Relaxed point defects in CdHg4Te5 (I-4m2)

Each is one defect in a periodic cell, named by the atoms that it adds and removes. Nearby atoms may have rearranged, and its site needn't be the most stable one. Unless it was free, the lattice is the bulk crystal's, which may come from another functional.

Cd in place of one Te atom (Cd6Hg20Te24, charge -3, atomic moments summing to 0.6 μB), relaxed in r2SCAN+rVV10:
50
Lattice="9.2311 4.6156 0 4.6156 -9.2311 0 2.3078 2.3078 -16.2978" pbc="T T T"
Cd 6.963 2.282 -16.295
Te 11.463 4.635 -14.76
Te 11.473 -4.612 -14.711
Te 6.914 -0.036 -14.708
Te 11.52 -0.012 -14.666
Te 6.874 -4.591 -14.641
Hg 4.528 -0.018 -13.099
Hg 9.162 4.668 -13.063
Hg 9.203 -4.655 -12.963
Hg 9.183 -0.025 -12.995
Hg 13.774 -0.023 -12.907
Te 13.96 -2.369 -11.354
Te 9.176 -2.312 -11.359
Te 4.681 -2.248 -11.432
Te 4.608 2.247 -11.409
Te 9.255 2.332 -11.433
Hg 11.569 -2.334 -9.823
Hg 11.586 2.226 -9.765
Hg 6.956 2.463 -9.775
Hg 7.141 -6.507 -9.379
Hg 7.03 -2.515 -9.352
Cd 5.312 -4.501 -8.67
Te 2.333 -0.008 -8.222
Te 11.294 -4.551 -8.063
Te 11.732 -0.068 -8.085
Te 6.995 0.131 -8.146
Hg 8.329 -4.67 -7.444
Hg 9.181 4.601 -6.712
Hg 4.623 0.126 -6.499
Hg 9.229 -0.043 -6.365
Hg 5.979 -4.767 -5.891
Te 9.236 -2.54 -5.1
Te 4.574 -2.27 -4.963
Te 4.644 2.523 -5.007
Te 9.256 2.349 -4.893
Te 4.585 -7.087 -4.803
Hg 6.969 -2.253 -3.452
Hg 7.049 -7.054 -3.336
Hg 11.393 -2.306 -3.342
Hg 2.362 -2.246 -3.275
Hg 6.854 2.231 -3.347
Te 6.917 -4.617 -1.728
Te 11.493 -4.644 -1.652
Te 11.542 -0.005 -1.654
Te 6.945 -0.048 -1.642
Te 2.298 0.004 -1.535
Cd 4.652 -4.65 -0.058
Cd 9.181 -4.602 -0.046
Cd 13.767 -4.545 -0.013
Cd 9.254 -0.025 -0.017

Hg in place of one Te atom (Cd10Hg41Te49, charge +2), relaxed in r2SCAN+rVV10:
100
Lattice="13.8467 -4.6156 0 -4.6156 -13.8467 0 2.3078 2.3078 -16.2978" pbc="T T T"
Cd 2.363 -6.912 -16.278
Cd 11.548 -6.906 -16.277
Cd 2.306 -2.303 -16.258
Te 6.907 -13.841 -14.702
Te 11.528 -13.845 -14.737
Te 2.331 -9.233 -14.689
Te 6.921 -9.217 -14.711
Te 11.544 -9.211 -14.658
Te 2.308 -4.615 -14.657
Te 6.922 -4.612 -14.693
Te 11.532 -4.591 -14.684
Te 2.301 0.01 -14.652
Te 6.91 0.008 -14.69
Hg 4.597 -13.866 -13.072
Hg 9.238 -13.872 -13.131
Hg -0.022 -9.227 -13.147
Hg 4.642 -9.229 -13.057
Hg 9.211 -9.209 -13.071
Hg 9.222 -4.63 -13.059
Hg 13.823 -4.649 -13.054
Hg 0.006 -4.621 -13.022
Hg 4.63 -4.613 -13.049
Hg 4.62 -0.013 -13.048
Te 9.156 -11.571 -11.454
Te 9.175 -16.14 -11.429
Te 0.045 -11.503 -11.438
Te 4.611 -11.549 -11.448
Te 0.046 -6.974 -11.414
Te 4.619 -6.927 -11.434
Te 9.228 -6.93 -11.424
Te 13.847 -6.928 -11.401
Te 4.618 -2.305 -11.423
Te 9.233 -2.314 -11.445
Hg -2.312 -11.935 -10.075
Hg 11.511 -11.138 -10.09
Hg 2.348 -11.615 -9.777
Hg 6.863 -11.469 -9.768
Hg 11.526 -6.973 -9.804
Hg 6.919 -6.886 -9.809
Hg 2.358 -6.84 -9.756
Hg 11.485 -2.39 -9.762
Hg 2.317 -2.25 -9.799
Hg 6.93 -2.338 -9.82
Hg 11.405 -13.848 -8.254
Te 2.365 -13.882 -8.152
Te 6.912 -13.848 -8.217
Te 2.303 -9.236 -8.218
Te 6.878 -9.197 -8.156
Te 11.506 -4.668 -8.152
Te 2.363 -4.564 -8.152
Te 6.934 -4.609 -8.156
Te 11.545 -9.237 -8.088
Te 2.321 0.009 -8.075
Hg 0.098 -13.9 -6.528
Hg 4.65 -13.837 -6.474
Hg 4.58 -9.23 -6.499
Hg 9.155 -9.184 -6.532
Hg 13.778 -4.679 -6.531
Hg 0.09 -4.573 -6.543
Hg 4.668 -4.624 -6.478
Hg 9.205 -4.618 -6.485
Hg 8.833 -13.84 -6.231
Hg 0.422 -9.248 -6.203
Te 9.274 -16.206 -4.888
Te -0.03 -11.603 -4.86
Te 4.605 -11.528 -4.882
Te 9.274 -11.49 -4.873
Te -0.055 -6.874 -4.888
Te 4.59 -6.929 -4.878
Te 9.211 -6.925 -4.871
Te -0.005 -2.32 -4.862
Te 4.614 -2.313 -4.867
Te 9.24 -2.304 -4.881
Hg 6.926 -16.15 -3.256
Hg 6.914 -11.506 -3.262
Hg 2.285 -6.908 -3.257
Hg 6.931 -2.323 -3.252
Hg 2.317 -11.571 -3.218
Hg -2.316 -11.524 -3.164
Hg 6.893 -6.935 -3.245
Hg 11.514 -6.922 -3.246
Hg 2.31 -2.344 -3.239
Hg 11.543 -11.555 -3.143
Te 6.925 -13.828 -1.655
Te 2.313 -9.227 -1.651
Te -2.306 -13.873 -1.623
Te 2.309 -13.868 -1.615
Te -2.292 -9.234 -1.565
Te 6.941 -9.227 -1.615
Te 11.547 -9.212 -1.598
Te 2.294 -4.63 -1.604
Te 6.912 -4.625 -1.627
Te 11.536 -4.612 -1.634
Cd -0.003 -13.841 -0.006
Cd 4.631 -13.839 -0.016
Cd 9.197 -13.795 0
Cd 4.614 -9.209 -0.026
Cd 4.619 -4.613 0
Cd 9.221 -4.605 -0.024
Cd -0.006 -0.034 -0.019

One Hg vacancy (Cd10Hg39Te50, charge -2), relaxed in r2SCAN+rVV10:
99
Lattice="13.8467 -4.6156 0 -4.6156 -13.8467 0 2.3078 2.3078 -16.2978" pbc="T T T"
Cd 11.542 -11.578 -16.267
Cd -2.302 -11.538 -16.254
Cd 2.287 -6.93 -16.288
Cd 11.555 -6.92 -16.283
Cd 2.304 -2.273 -16.264
Cd 6.911 -2.284 -16.296
Cd 11.551 -2.302 -16.296
Te 6.959 -13.855 -14.653
Te 2.27 -9.238 -14.657
Te 6.925 -9.235 -14.694
Te 11.548 -9.236 -14.678
Te 2.293 -4.614 -14.679
Te 6.917 -4.613 -14.697
Te 11.574 -4.605 -14.663
Te 6.881 0.014 -14.657
Te 11.531 -13.857 -14.627
Te 2.304 0.008 -14.633
Hg 4.612 -13.849 -13.063
Hg 4.607 -9.233 -13.051
Hg 9.236 -4.62 -13.055
Hg 9.233 -9.273 -13.026
Hg -0.004 -4.623 -12.974
Hg 4.607 -4.578 -13.026
Hg 9.217 -14.016 -12.904
Hg 0.009 -9.409 -12.924
Hg 13.828 -4.443 -12.915
Hg 4.618 0.166 -12.913
Te 9.244 -11.568 -11.404
Te 4.596 -11.542 -11.416
Te -0.049 -6.961 -11.411
Te 4.607 -6.917 -11.421
Te 9.238 -6.933 -11.422
Te 13.885 -6.898 -11.415
Te 4.6 -2.282 -11.41
Te 9.25 -2.311 -11.417
Te 9.54 -16.162 -11.177
Te -0.309 -11.54 -11.185
Hg 2.172 -11.518 -9.939
Hg 11.67 -2.333 -9.938
Hg 6.924 -11.579 -9.78
Hg 2.261 -6.92 -9.797
Hg 6.921 -6.925 -9.786
Hg 11.578 -6.927 -9.795
Hg 6.918 -2.267 -9.783
Hg 11.523 -11.676 -9.635
Hg 2.315 -2.16 -9.644
Te -2.316 -9.54 -8.387
Te 2.319 0.321 -8.398
Te 6.949 -13.891 -8.169
Te 2.285 -13.803 -8.171
Te 11.537 -9.253 -8.162
Te 2.278 -9.24 -8.173
Te 6.91 -9.239 -8.153
Te 2.308 -4.587 -8.17
Te 6.933 -4.606 -8.16
Te 11.57 -4.608 -8.172
Hg -0.16 -13.869 -6.657
Hg 9.389 -13.837 -6.655
Hg -0.173 -9.21 -6.662
Hg 14.025 -4.644 -6.672
Hg 4.616 -13.847 -6.59
Hg 4.569 -9.236 -6.54
Hg 9.227 -9.247 -6.519
Hg 0.002 -4.621 -6.516
Hg 4.615 -4.609 -6.526
Hg 9.273 -4.615 -6.546
Te 9.242 -16.164 -4.966
Te -0.009 -11.539 -4.965
Te 9.233 -11.579 -4.922
Te 4.611 -11.549 -4.898
Te -0.022 -6.955 -4.921
Te 4.602 -6.921 -4.887
Te 9.229 -6.923 -4.891
Te 0.011 -2.277 -4.93
Te 4.607 -2.274 -4.924
Te 9.238 -2.3 -4.904
Hg 6.974 -16.164 -3.311
Hg 6.927 -11.566 -3.279
Hg 11.527 -11.556 -3.263
Hg -2.308 -11.547 -3.334
Hg 2.256 -11.549 -3.313
Hg 2.272 -6.929 -3.266
Hg 6.918 -6.922 -3.256
Hg 11.561 -6.916 -3.273
Hg 2.307 -2.295 -3.273
Hg 6.923 -2.297 -3.29
Te 6.935 -13.867 -1.626
Te -2.317 -13.833 -1.631
Te 2.307 -13.843 -1.626
Te -2.32 -9.257 -1.632
Te 2.29 -9.252 -1.63
Te 6.939 -9.244 -1.628
Te 11.549 -9.232 -1.635
Te 2.293 -4.613 -1.633
Te 6.921 -4.6 -1.622
Te 11.554 -4.61 -1.626
Cd 4.622 -13.87 -0.004
Cd -0.008 -13.844 0
Cd 4.609 -9.234 -0.02

One Cd vacancy (Cd9Hg40Te50, charge -2), relaxed in r2SCAN+rVV10:
99
Lattice="13.8467 -4.6156 0 -4.6156 -13.8467 0 2.3078 2.3078 -16.2978" pbc="T T T"
Cd 6.92 -11.56 -16.292
Cd 6.922 -6.92 -16.296
Cd 11.535 -11.642 -16.198
Cd 2.307 -2.192 -16.208
Te 11.528 -14.125 -14.925
Te 2.309 0.297 -14.942
Te 6.95 -13.871 -14.683
Te 11.536 -9.251 -14.68
Te 2.276 -9.233 -14.689
Te 6.91 -9.232 -14.671
Te 2.305 -4.587 -14.688
Te 6.927 -4.604 -14.676
Te 11.561 -4.608 -14.694
Te 6.897 0.031 -14.682
Hg 9.41 -13.819 -13.175
Hg -0.19 -9.211 -13.188
Hg 14.028 -4.637 -13.203
Hg 4.427 -0.018 -13.184
Hg 4.615 -13.849 -13.098
Hg 4.569 -9.239 -13.051
Hg 9.267 -4.614 -13.055
Hg 9.23 -9.244 -13.029
Hg 0 -4.618 -13.023
Hg 4.607 -4.607 -13.032
Te 9.245 -16.158 -11.497
Te -0.015 -11.538 -11.491
Te 13.859 -6.885 -11.452
Te 4.611 -11.552 -11.412
Te 9.237 -11.573 -11.433
Te -0.017 -6.957 -11.442
Te 4.608 -6.925 -11.403
Te 9.238 -6.923 -11.404
Te 4.605 -2.269 -11.444
Te 9.244 -2.301 -11.417
Hg -2.312 -11.543 -9.853
Hg 6.927 -11.563 -9.79
Hg 2.248 -11.546 -9.831
Hg 11.536 -11.546 -9.777
Hg 2.273 -6.919 -9.782
Hg 6.922 -6.918 -9.771
Hg 11.571 -6.912 -9.784
Hg 2.304 -2.29 -9.788
Hg 6.918 -2.297 -9.809
Hg 11.603 -2.317 -9.83
Te 11.525 -13.867 -8.158
Te 2.306 -13.842 -8.153
Te 2.29 -9.245 -8.158
Te 6.939 -9.241 -8.15
Te 11.557 -9.226 -8.153
Te 2.292 -4.606 -8.152
Te 2.294 0.02 -8.152
Te 6.94 -13.868 -8.149
Te 6.922 -4.597 -8.145
Te 11.565 -4.605 -8.144
Hg -0.009 -13.85 -6.514
Hg 4.622 -13.88 -6.521
Hg 9.236 -13.91 -6.47
Hg -0.022 -9.24 -6.504
Hg 4.606 -9.238 -6.533
Hg 9.25 -9.231 -6.496
Hg -0.001 -4.558 -6.46
Hg 4.605 -4.59 -6.509
Hg 9.249 -4.611 -6.513
Hg 13.857 -4.616 -6.447
Te 9.239 -11.55 -4.886
Te -0.032 -11.548 -4.865
Te 4.617 -11.548 -4.899
Te -0.015 -6.921 -4.889
Te 4.61 -6.924 -4.899
Te 9.266 -6.915 -4.868
Te 4.58 -2.297 -4.858
Te 9.274 -2.319 -4.857
Te 9.229 -16.171 -4.808
Te 0 -2.292 -4.81
Hg 2.3 -11.545 -3.266
Hg 6.93 -6.923 -3.269
Hg 6.928 -2.31 -3.279
Hg 6.925 -11.584 -3.244
Hg 11.535 -11.55 -3.198
Hg 2.297 -6.887 -3.245
Hg 6.907 -16.339 -3.101
Hg -2.281 -11.733 -3.122
Hg 11.51 -6.74 -3.116
Hg 2.328 -2.13 -3.107
Te 2.29 -13.85 -1.621
Te 6.931 -13.877 -1.609
Te -2.336 -9.268 -1.62
Te 2.303 -9.226 -1.628
Te 6.925 -9.243 -1.629
Te 11.562 -9.211 -1.627
Te 2.299 -4.591 -1.615
Te 6.945 -4.615 -1.623
Te -2.584 -13.848 -1.371
Te 11.82 -4.626 -1.367
Cd -0.1 -13.837 -0.096
Cd 9.334 -4.621 -0.096
Cd -0.028 -9.224 -0.005
Cd 9.254 -9.237 -0.007
Cd 4.619 -4.584 0.001
